Relaxed structures from a DFT study of gaseous GaMe2(acac); name: (acetylacetonato)dimethylgallium

They can include metastable forms and fragments. An ion may have rearranged or come apart. Learned potentials proposed many of the starting structures.

The neutral form of GaMe2(acac) (7 C, 1 Ga, 13 H and 2 O atoms, singlet), relaxed in ωB97X-D3(BJ):
23
pbc="F F F"
Ga 1.005 -0.114 -1.218
C 2.142 -1.71 -1.314
H 3.21 -1.441 -1.288
H 1.962 -2.274 -2.244
H 1.94 -2.382 -0.465
C 0.895 1.432 -2.422
H 0.141 2.15 -2.062
H 0.613 1.126 -3.442
H 1.861 1.959 -2.485
C 0.605 1.287 2.775
C 0.232 0.633 1.468
O 1.163 0.596 0.599
C -1.065 0.118 1.292
C -1.52 -0.533 0.131
C -2.929 -1.067 0.078
O -0.83 -0.73 -0.922
H 1.46 0.747 3.21
H 0.937 2.317 2.575
H -0.226 1.3 3.492
H -1.765 0.217 2.122
H -3.487 -0.876 1.004
H -2.891 -2.15 -0.114
H -3.453 -0.604 -0.772

The cation of GaMe2(acac) (7 C, 1 Ga, 13 H and 2 O atoms, charge +1, doublet), relaxed in ωB97X-D3(BJ):
23
pbc="F F F"
Ga 0.058 -0.22 1.417
C 2.342 -0.379 1.24
H 2.631 0.45 1.896
H 2.481 -1.399 1.615
H 2.397 -0.219 0.157
C -0.254 -0.484 3.307
H 0.258 0.297 3.886
H -1.338 -0.421 3.487
H 0.11 -1.474 3.614
C -0.885 -2.163 -2.115
C -0.604 -1.037 -1.175
O -0.377 -1.397 0.052
C -0.602 0.295 -1.614
C -0.404 1.42 -0.801
C -0.482 2.804 -1.359
O -0.153 1.361 0.472
H -1.784 -2.697 -1.767
H -0.051 -2.881 -2.079
H -1.038 -1.819 -3.145
H -0.805 0.472 -2.67
H -1.292 3.346 -0.846
H 0.455 3.337 -1.133
H -0.663 2.808 -2.44

The anion of GaMe2(acac) (7 C, 1 Ga, 13 H and 2 O atoms, charge -1, doublet), relaxed in ωB97X-D3(BJ):
23
pbc="F F F"
Ga 1.019 -0.517 -0.884
C 2.254 -2.058 -1.159
H 3.309 -1.732 -1.161
H 2.056 -2.565 -2.12
H 2.127 -2.798 -0.351
C 1.009 0.996 -2.192
H 0.265 1.747 -1.875
H 0.739 0.657 -3.208
H 1.993 1.494 -2.249
C 0.529 1.646 2.604
C 0.199 0.711 1.47
O 1.277 0.196 0.856
C -1.127 0.41 1.12
C -1.573 -0.467 0.119
C -3.037 -0.726 -0.118
O -0.758 -1.158 -0.696
H 1.14 1.13 3.37
H 1.131 2.504 2.246
H -0.379 2.036 3.091
H -1.906 0.909 1.706
H -3.672 -0.154 0.578
H -3.269 -1.802 0.004
H -3.324 -0.458 -1.153
